Relaxed structures from a DFT study of gaseous GaMe2(OSiMe3); name: dimethyl(trimethylsiloxo)gallium

They can include metastable forms and fragments. An ion may have rearranged or come apart. Learned potentials proposed many of the starting structures.

The neutral form of GaMe2(OSiMe3) (5 C, 1 Ga, 15 H, 1 O and 1 Si atoms, singlet), relaxed in ωB97X-D3(BJ):
23
pbc="F F F"
Ga -1.62 -0.173 1.001
C -3.176 0.837 1.617
H -3.892 0.218 2.178
H -2.847 1.667 2.263
H -3.695 1.285 0.755
C -1.145 -2.056 1.278
H -0.058 -2.18 1.398
H -1.447 -2.645 0.396
H -1.651 -2.484 2.156
C 2.268 0.185 0.591
Si 0.949 0.487 -0.706
C 1.426 1.96 -1.751
C 0.809 -1.032 -1.795
O -0.486 0.809 0.016
H 2.02 -0.684 1.222
H 3.247 -0.012 0.123
H 2.38 1.061 1.25
H 0.668 2.153 -2.526
H 2.393 1.797 -2.253
H 1.512 2.868 -1.132
H 1.756 -1.225 -2.325
H 0.02 -0.904 -2.553
H 0.57 -1.931 -1.204

The cation of GaMe2(OSiMe3) (5 C, 1 Ga, 15 H, 1 O and 1 Si atoms, charge +1, doublet), relaxed in ωB97X-D3(BJ):
23
pbc="F F F"
Ga -1.722 -0.201 1.333
C -3.011 0.971 0.485
H -3.966 0.993 1.029
H -2.614 1.998 0.438
H -3.206 0.637 -0.546
C -1.475 -1.382 2.845
H -0.634 -1.028 3.463
H -1.227 -2.396 2.493
H -2.375 -1.437 3.473
C 2.577 0.855 0.116
Si 1.161 -0.12 -0.546
C 0.422 1.272 -2.076
C 1.55 -1.579 -1.602
O -0.148 -0.178 0.318
H 3.054 0.258 0.913
H 3.333 1.046 -0.66
H 2.253 1.81 0.555
H -0.423 0.709 -2.487
H 1.341 1.309 -2.674
H 0.184 2.151 -1.467
H 2.324 -1.341 -2.347
H 0.658 -1.971 -2.111
H 1.945 -2.374 -0.945

The anion of GaMe2(OSiMe3) (5 C, 1 Ga, 15 H, 1 O and 1 Si atoms, charge -1, doublet), relaxed in ωB97X-D3(BJ):
23
pbc="F F F"
Ga -1.29 0.085 1.64
C -3.213 0.704 1.523
H -3.827 0.278 2.337
H -3.285 1.803 1.576
H -3.643 0.378 0.557
C -1.091 -1.926 1.4
H -0.037 -2.252 1.389
H -1.556 -2.235 0.445
H -1.602 -2.464 2.219
C 2.339 0.081 0.514
Si 0.91 0.52 -0.636
C 1.48 1.979 -1.692
C 0.686 -0.943 -1.81
O -0.438 0.899 0.141
H 2.08 -0.791 1.136
H 3.257 -0.155 -0.053
H 2.556 0.919 1.197
H 0.698 2.258 -2.418
H 2.402 1.744 -2.252
H 1.677 2.859 -1.056
H 1.611 -1.157 -2.373
H -0.119 -0.735 -2.536
H 0.404 -1.847 -1.247
